Relaxed surfaces of NiZnF6 (R-3)

Miller indices refer to the conventional cell with roughly a = 4.8 Å, c = 13.0 Å. A slab's termination, or an adsorbate's site, needn't be the most stable one. Unless it was free, the lattice is the bulk crystal's, which may come from another functional.

A (01-12) slab (18 F, 3 Ni and 3 Zn atoms), relaxed in r2SCAN+rVV10:
24
Lattice="4.7677 0 0 0 5.1617 0 0 0 24.2213" pbc="T T F"
F 0.615 0.57 6.946
F 3.923 2.263 8.042
F 3.301 4.97 8.068
Ni 4.751 0.75 8.54
Zn 2.438 3.35 8.752
F 1.427 1.696 9.008
F 0.781 4.383 9.024
F 4.096 0.956 10.232
F 3.195 3.534 10.548
F 0.989 2.791 11.511
F 1.617 0.066 11.564
Zn 0 1.137 12.111
Ni 2.384 3.718 12.111
F 3.151 2.208 12.657
F 3.779 4.644 12.711
F 1.573 3.902 13.673
F 0.672 1.318 13.989
F 3.341 0.578 15.213
F 3.986 3.052 15.197
Zn 2.33 4.085 15.469
Ni 0.017 1.523 15.681
F 0.845 0.01 16.18
F 1.467 2.465 16.153
F 4.153 1.703 17.275

A (01-15) slab (60 F, 10 Ni and 10 Zn atoms), relaxed in r2SCAN+rVV10:
80
Lattice="4.7677 0 0 0 16.3 0 0 0 25.0407" pbc="T T F"
F 4.363 9.335 6.989
F 3.72 2.012 7.269
F 0.984 4.687 7.65
F 1.29 1.152 7.695
F 3.007 13.151 7.675
Zn 2.132 2.979 7.794
F 2.977 8.386 7.818
F 0.818 12.177 8.293
F 3.37 4.342 8.363
Zn 4.665 10.498 8.364
F 1.825 7.587 8.539
F 4.105 15.858 8.528
Ni 4.623 1.268 8.752
F 2.923 11.056 9.005
F 0.597 2.92 9.214
Ni 0.088 4.728 9.249
Ni 2.279 12.712 9.179
F 4.242 6.432 9.333
F 1.573 14.335 9.355
F 3.115 1.72 9.72
F 0.78 9.769 9.923
F 3.743 13.215 10.044
F 1.578 5.196 10.107
Zn 4.648 14.949 10.222
F 0.85 0.611 10.288
Zn 2.541 6.918 10.36
F 3.409 8.695 10.59
F 4.059 4.374 10.813
F 1.567 12.238 10.778
F 3.097 15.859 11.105
Ni 2.365 1.162 11.348
F 0.873 7.699 11.284
Ni 0.069 9.275 11.482
F 1.626 2.767 11.579
F 4.034 10.864 11.636
F 0.638 14.551 12.006
F 3.87 1.784 12.195
F 3.157 6.42 12.171
F 1.495 9.886 12.348
Zn 0 3.509 12.52
Zn 2.384 11.659 12.52
F 3.273 13.432 12.693
F 0.898 5.234 12.846
F 1.611 0.598 12.869
F 4.129 8.767 13.035
F 0.734 12.454 13.405
F 3.142 4.251 13.462
Ni 4.699 14.044 13.558
Ni 2.402 5.856 13.692
F 3.895 15.62 13.757
F 1.671 7.459 13.935
F 0.709 2.644 14.228
F 3.2 11.08 14.263
F 1.359 14.623 14.45
Zn 2.227 0.1 14.681
F 3.918 6.407 14.753
Zn 0.12 8.369 14.818
F 3.19 1.822 14.934
F 1.025 10.103 14.997
F 3.988 13.549 15.118
F 1.652 5.299 15.321
F 0.526 0.586 15.707
F 3.195 8.983 15.686
Ni 4.68 2.291 15.792
F 4.171 4.098 15.826
Ni 2.489 10.607 15.862
F 1.844 12.262 16.035
Ni 0.145 5.75 16.289
F 0.662 7.46 16.512
F 2.942 15.731 16.502
F 1.397 2.676 16.677
F 3.95 11.141 16.747
Zn 0.102 12.82 16.677
Zn 2.635 4.039 17.247
F 1.79 14.932 17.223
F 3.478 5.867 17.346
F 3.784 2.331 17.391
F 1.761 10.167 17.365
F 1.048 5.007 17.772
F 0.405 13.983 18.052

A (0001) slab (36 F, 6 Ni and 6 Zn atoms), relaxed in r2SCAN+rVV10:
48
Lattice="4.7677 0 0 0 8.2579 0 0 0 27.0794" pbc="T T F"
F 3.062 0.339 8
F 0.742 6.578 8.041
F 0.93 1.532 8.122
F 3.38 5.358 8.139
F 3.066 2.799 8.211
F 0.733 4.115 8.236
Zn 0.014 8.188 8.777
Ni 2.373 1.539 9.126
Ni 0.012 5.364 9.134
F 1.629 0.111 10.091
F 3.865 1.388 10.139
F 4.02 6.814 10.105
F 1.466 5.509 10.239
F 1.664 2.655 10.297
F 4.033 4.232 10.281
Zn 2.382 6.821 11.334
Zn 0.004 2.804 11.388
F 0.665 1.274 12.485
F 3.124 2.876 12.514
F 0.935 4.141 12.52
F 3.117 5.399 12.534
F 0.774 7.034 12.505
F 3.32 8.179 12.489
Ni 0 0 13.54
Ni 2.384 4.129 13.54
F 1.651 2.859 14.545
F 1.447 0.079 14.59
F 3.993 1.224 14.575
F 3.833 4.117 14.559
F 1.644 5.382 14.565
F 4.103 6.983 14.594
Zn 2.385 1.437 15.746
Zn 4.764 5.454 15.691
F 3.302 2.749 16.84
F 0.735 4.026 16.798
F 3.104 5.603 16.783
F 0.902 6.869 16.94
F 0.748 1.444 16.975
F 3.138 8.147 16.988
Ni 4.756 2.894 17.946
Ni 2.394 6.719 17.953
Zn 4.753 0.07 18.302
F 4.035 4.143 18.844
F 1.388 2.9 18.94
F 1.702 5.459 18.868
F 4.026 1.68 19.039
F 3.838 6.726 18.958
F 1.706 7.919 19.08

A (01-12) slab (30 F, 5 Ni and 5 Zn atoms), relaxed in r2SCAN+rVV10 with the first 14 atoms held:
40
Lattice="4.7677 0 0 0 5.1617 0 0 0 31.207" pbc="T T F"
F 3.136 2.181 12.61
F 3.836 4.608 12.636
F 1.685 3.913 13.738
F 0.699 1.32 13.976
F 3.316 0.625 15.078
F 4.015 3.052 15.104
Ni 0 1.516 15.603
Zn 2.384 4.097 15.603
F 1.452 2.406 16.129
F 0.753 5.141 16.103
F 4.068 1.711 17.231
F 3.083 4.28 17.469
F 1.631 0.85 18.597
F 0.932 3.585 18.571
F 0.612 0.583 6.926
F 3.902 2.27 8.011
F 3.29 4.975 8.034
Ni 4.734 0.76 8.515
Zn 2.419 3.36 8.72
F 1.4 1.712 8.999
F 0.768 4.4 9.01
F 4.073 0.959 10.201
F 3.136 3.526 10.523
F 1.629 0.08 11.603
F 0.954 2.818 11.569
Zn 4.758 1.134 12.071
Ni 2.39 3.717 12.123
Zn 0.01 1.898 19.136
Ni 2.378 4.477 19.084
F 3.814 0.213 19.637
F 3.139 2.952 19.604
F 1.631 4.667 20.684
F 0.695 2.072 21.006
F 3.367 1.319 22.208
F 3.999 3.794 22.197
Zn 2.349 4.833 22.487
Ni 0.034 2.271 22.692
F 0.866 0.761 23.196
F 1.478 3.219 23.173
F 4.156 2.448 24.281
